Relaxed structures from a DFT study of B substituting for Si at the coincidence interface of Si-terminated CoSi2(111) with two sheets of graphene

They can include metastable forms and reference structures, such as a clean host or a free molecule. Learned potentials proposed many of the starting structures, and made any amorphous part.

A periodic cell (BC84Co36Si71), relaxed in r2SCAN+rVV10 with the first 69 atoms held:
192
Lattice="5.6295 9.7506 0 -11.259 0 0 0 0 20.6422" pbc="T T T"
C -9.938 0.454 15.361
C -2.432 0.453 15.366
C -4.844 0.918 15.366
C -1.091 0.918 15.361
C -7.257 1.382 15.364
C -3.504 1.382 15.369
C -9.669 1.847 15.358
C -5.916 1.847 15.364
C -8.33 2.31 15.364
C -0.823 2.311 15.358
C -3.235 2.775 15.366
C 0.517 2.775 15.361
C -5.648 3.239 15.358
C -1.894 3.239 15.364
C -8.061 3.704 15.366
C -4.308 3.704 15.361
C -6.72 4.168 15.361
C 0.786 4.169 15.366
C -1.627 4.632 15.364
C 2.126 4.632 15.369
C -4.04 5.097 15.358
C -0.287 5.098 15.364
C -6.452 5.561 15.358
C -2.7 5.56 15.364
C -5.112 6.025 15.361
C 2.394 6.025 15.366
C -0.019 6.489 15.358
C 3.735 6.489 15.364
C -2.432 6.954 15.366
C 1.321 6.954 15.361
C -4.844 7.419 15.366
C -1.091 7.419 15.361
C -3.504 7.883 15.369
C 4.002 7.883 15.364
C -5.916 8.348 15.364
C 1.59 8.347 15.358
C -0.823 8.812 15.358
C 2.929 8.811 15.364
C -3.236 9.276 15.366
C 0.517 9.275 15.361
C -1.895 9.74 15.364
C 5.611 9.74 15.358
Si -9.134 0.296 18.769
Si -5.378 0.299 18.769
Si -1.629 0.3 18.769
Si -3.504 3.547 18.769
Si 0.252 3.55 18.769
Si -7.258 3.551 18.769
Si -5.378 6.8 18.769
Si -1.629 6.801 18.769
Si 2.125 6.797 18.769
Co -9.133 2.464 19.424
Co -5.382 2.466 19.424
Co -1.626 2.467 19.424
Co -7.255 5.717 19.424
Co -3.503 5.714 19.424
Co 0.248 5.716 19.424
Co -5.382 8.966 19.424
Co -1.626 8.968 19.424
Co 2.126 8.964 19.424
Si -7.257 1.382 20.189
Si -3.504 1.382 20.186
Si 0.249 1.382 20.189
Si -5.38 4.632 20.189
Si -1.627 4.632 20.189
Si 2.126 4.632 20.186
Si -3.504 7.883 20.186
Si 0.249 7.883 20.189
Si 4.002 7.883 20.189
Si -9.139 2.464 1.065
Si -5.378 2.465 1.065
Si -1.628 2.466 1.063
Si -7.258 5.715 1.077
Si -3.501 5.711 1.065
Si 0.245 5.713 1.065
Si -5.384 8.97 1.065
Si -1.628 8.966 1.063
Si 2.127 8.97 1.065
Co -7.258 1.386 1.842
Co -3.505 1.383 1.844
Co 0.249 1.382 1.847
Co -1.628 4.634 1.848
Co -3.507 7.881 1.839
Co 0.252 7.882 1.842
Co -5.368 4.626 1.87
Co 2.111 4.624 1.869
Co 4.001 7.897 1.87
Si -9.132 0.298 2.57
Si -5.384 0.299 2.569
Si -1.63 0.306 2.612
Si -3.499 3.546 2.612
Si 0.242 3.545 2.613
Si -7.257 3.551 2.577
Si -5.381 6.8 2.578
Si -1.628 6.804 2.57
Si 2.126 6.799 2.578
Si -7.266 1.374 4.139
Si -3.514 1.376 4.114
Si 0.242 1.377 4.118
Si -1.635 4.628 4.119
Si -3.51 7.878 4.138
Si 0.238 7.878 4.139
Si -5.341 4.6 4.173
Si 2.072 4.6 4.173
Si 3.994 7.931 4.173
Co -9.147 0.295 4.876
Co -5.385 0.296 4.875
Co -7.265 3.544 4.88
Co -5.389 6.794 4.881
Co -1.636 6.789 4.875
Co 2.118 6.794 4.881
Co -1.637 0.436 4.972
B -1.632 2.462 5.003
Co -3.389 3.472 4.972
Co 0.121 3.474 4.972
Si -9.135 2.457 5.647
Si -5.394 2.457 5.648
Si -7.265 5.711 5.649
Si -3.512 5.717 5.647
Si 0.241 5.718 5.648
Si -5.384 8.959 5.648
Si -1.636 8.961 5.645
Si 2.111 8.958 5.647
Co -1.637 2.46 6.989
Si -1.636 0.197 7.216
Si -9.133 0.289 7.177
Si -5.399 0.289 7.176
Si -7.265 3.529 7.184
Si -3.595 3.592 7.217
Si 0.322 3.592 7.217
Si -5.378 6.801 7.183
Si -1.636 6.804 7.176
Si 2.106 6.802 7.183
Co -9.147 2.469 7.949
Co -5.384 2.469 7.948
Co -7.266 5.71 7.937
Co -3.52 5.702 7.948
Co 0.247 5.703 7.949
Co -5.4 8.96 7.948
Co -1.636 8.96 7.932
Co 2.126 8.961 7.947
Si -3.479 1.397 8.395
Si 0.207 1.397 8.396
Si -1.636 4.595 8.402
Si -7.266 1.375 8.602
Si -5.421 4.645 8.595
Si 2.148 4.645 8.594
Si 3.993 7.842 8.6
Si -3.51 7.88 8.595
Si 0.238 7.88 8.597
C -6.181 0.425 11.986
C -2.429 0.425 11.967
C -8.595 0.89 11.985
C -4.841 0.889 11.977
C -7.254 1.354 11.983
C 0.253 1.353 11.973
C -9.666 1.818 11.981
C -2.161 1.818 11.955
C -4.574 2.282 11.975
C -0.82 2.282 11.957
C -6.985 2.747 11.986
C -3.234 2.747 11.961
C -9.398 3.211 11.981
C -5.646 3.21 11.986
C -8.058 3.676 11.988
C -0.552 3.676 11.961
C -2.965 4.14 11.968
C 0.788 4.14 11.975
C -5.377 4.604 11.989
C -1.625 4.605 11.965
C -7.79 5.069 11.992
C -4.036 5.069 11.985
C -6.45 5.533 11.995
C 1.056 5.533 11.985
C -1.356 5.998 11.98
C 2.397 5.997 11.989
C -3.768 6.461 11.988
C -0.016 6.461 11.989
C -6.181 6.925 11.989
C -2.428 6.926 11.987
C -4.841 7.39 11.989
C 2.664 7.39 11.986
C 0.252 7.854 11.993
C 4.005 7.854 11.98
C -2.16 8.319 11.993
C 1.593 8.319 11.989
C -4.574 8.783 11.988
C -0.821 8.783 11.994
C -3.233 9.247 11.989
C 4.274 9.248 11.975
C -5.645 9.711 11.981
C 1.861 9.711 11.978

A periodic cell (BC84Co36Si71), relaxed in r2SCAN+rVV10 with the first 69 atoms held:
192
Lattice="5.6295 9.7506 0 -11.259 0 0 0 0 20.6422" pbc="T T T"
C -9.938 0.454 15.361
C -2.432 0.453 15.366
C -4.844 0.918 15.366
C -1.091 0.918 15.361
C -7.257 1.382 15.364
C -3.504 1.382 15.369
C -9.669 1.847 15.358
C -5.916 1.847 15.364
C -8.33 2.31 15.364
C -0.823 2.311 15.358
C -3.235 2.775 15.366
C 0.517 2.775 15.361
C -5.648 3.239 15.358
C -1.894 3.239 15.364
C -8.061 3.704 15.366
C -4.308 3.704 15.361
C -6.72 4.168 15.361
C 0.786 4.169 15.366
C -1.627 4.632 15.364
C 2.126 4.632 15.369
C -4.04 5.097 15.358
C -0.287 5.098 15.364
C -6.452 5.561 15.358
C -2.7 5.56 15.364
C -5.112 6.025 15.361
C 2.394 6.025 15.366
C -0.019 6.489 15.358
C 3.735 6.489 15.364
C -2.432 6.954 15.366
C 1.321 6.954 15.361
C -4.844 7.419 15.366
C -1.091 7.419 15.361
C -3.504 7.883 15.369
C 4.002 7.883 15.364
C -5.916 8.348 15.364
C 1.59 8.347 15.358
C -0.823 8.812 15.358
C 2.929 8.811 15.364
C -3.236 9.276 15.366
C 0.517 9.275 15.361
C -1.895 9.74 15.364
C 5.611 9.74 15.358
Si -9.134 0.296 18.769
Si -5.378 0.299 18.769
Si -1.629 0.3 18.769
Si -3.504 3.547 18.769
Si 0.252 3.55 18.769
Si -7.258 3.551 18.769
Si -5.378 6.8 18.769
Si -1.629 6.801 18.769
Si 2.125 6.797 18.769
Co -9.133 2.464 19.424
Co -5.382 2.466 19.424
Co -1.626 2.467 19.424
Co -7.255 5.717 19.424
Co -3.503 5.714 19.424
Co 0.248 5.716 19.424
Co -5.382 8.966 19.424
Co -1.626 8.968 19.424
Co 2.126 8.964 19.424
Si -7.257 1.382 20.189
Si -3.504 1.382 20.186
Si 0.249 1.382 20.189
Si -5.38 4.632 20.189
Si -1.627 4.632 20.189
Si 2.126 4.632 20.186
Si -3.504 7.883 20.186
Si 0.249 7.883 20.189
Si 4.002 7.883 20.189
Si -9.135 2.464 1.062
Si -5.372 2.47 1.062
Si -1.639 2.47 1.063
Si -7.233 5.7 1.072
Si -3.504 5.702 1.063
Si 0.224 5.7 1.073
Si -5.382 8.964 1.062
Si -1.628 8.965 1.062
Si 2.125 8.991 1.072
Co -7.254 1.384 1.837
Co 0.245 1.383 1.836
Co 2.125 4.632 1.829
Co -3.504 7.877 1.835
Co 0.249 7.881 1.832
Co 4.001 7.881 1.832
Co -3.505 1.417 1.889
Co -5.349 4.613 1.891
Co -1.66 4.612 1.893
Si -9.134 0.297 2.561
Si -5.381 0.297 2.565
Si -1.629 0.298 2.566
Si -7.257 3.549 2.566
Si 0.249 3.548 2.564
Si -5.38 6.798 2.565
Si -1.628 6.798 2.565
Si 2.125 6.797 2.57
Si -3.507 3.545 2.751
Si -7.276 1.365 4.131
Si 0.249 1.365 4.13
Si 2.116 4.635 4.128
Si -3.514 7.882 4.129
Si 0.251 7.864 4.13
Si 3.98 7.864 4.13
Si -3.514 1.395 4.184
Si -5.371 4.609 4.186
Si -1.656 4.609 4.189
Co -9.144 0.287 4.865
Co -5.397 0.273 4.86
Co -1.632 0.273 4.861
Co -7.284 3.539 4.861
Co 0.256 3.539 4.861
Co -5.4 6.8 4.861
Co -1.627 6.8 4.86
Co 2.116 6.787 4.875
Co -3.514 3.537 5.204
Si -9.144 2.447 5.641
Si -5.457 2.416 5.602
Si -1.57 2.416 5.601
Si -7.271 5.707 5.643
Si 0.244 5.706 5.642
Si -3.513 5.781 5.6
Si 2.115 8.95 5.643
Si -5.385 8.957 5.642
Si -1.643 8.957 5.641
Si -9.143 0.285 7.161
Si -5.393 0.29 7.163
Si -1.633 0.29 7.163
Si -7.265 3.53 7.163
Si 0.237 3.532 7.163
Si -5.385 6.786 7.163
Si -1.642 6.785 7.162
Si 2.117 6.787 7.171
Co -5.289 2.511 7.846
Co -1.739 2.512 7.844
Co -3.513 5.579 7.841
Co -9.145 2.45 7.926
Co -7.266 5.702 7.942
Co 0.24 5.702 7.941
Co -5.39 8.951 7.928
Co -1.638 8.951 7.926
Co 2.116 8.953 7.942
B -3.514 3.534 8.191
Si -7.212 1.4 8.528
Si -3.514 1.355 8.524
Si 0.181 1.401 8.523
Si -5.403 4.626 8.527
Si -1.624 4.626 8.536
Si -3.514 7.801 8.522
Si 2.116 4.617 8.564
Si 0.238 7.869 8.566
Si 3.992 7.869 8.574
C -6.242 0.391 11.978
C -2.489 0.392 11.98
C -8.656 0.856 11.979
C -4.902 0.855 11.977
C -7.315 1.32 11.974
C 0.192 1.32 11.983
C -9.727 1.785 11.983
C -2.221 1.785 11.974
C -4.635 2.249 11.973
C -0.881 2.249 11.976
C -7.047 2.714 11.976
C -3.294 2.713 11.97
C -5.707 3.177 11.975
C 1.8 3.177 11.98
C -8.119 3.642 11.98
C -0.612 3.642 11.97
C -3.026 4.107 11.966
C 0.728 4.106 11.977
C -5.439 4.571 11.977
C -1.685 4.571 11.963
C -7.851 5.036 11.984
C -4.098 5.035 11.972
C -6.511 5.5 11.985
C 0.995 5.499 11.981
C -1.416 5.965 11.972
C 2.336 5.964 11.982
C -3.829 6.428 11.973
C -0.077 6.427 11.982
C -6.242 6.892 11.981
C -2.489 6.893 11.974
C -4.902 7.357 11.979
C 2.603 7.357 11.982
C 0.191 7.821 11.984
C 3.944 7.821 11.978
C -2.221 8.286 11.98
C 1.532 8.285 11.986
C -4.635 8.75 11.982
C -0.882 8.75 11.984
C -3.294 9.214 11.98
C 4.213 9.214 11.982
C 1.8 9.678 11.983
C 5.553 9.678 11.986
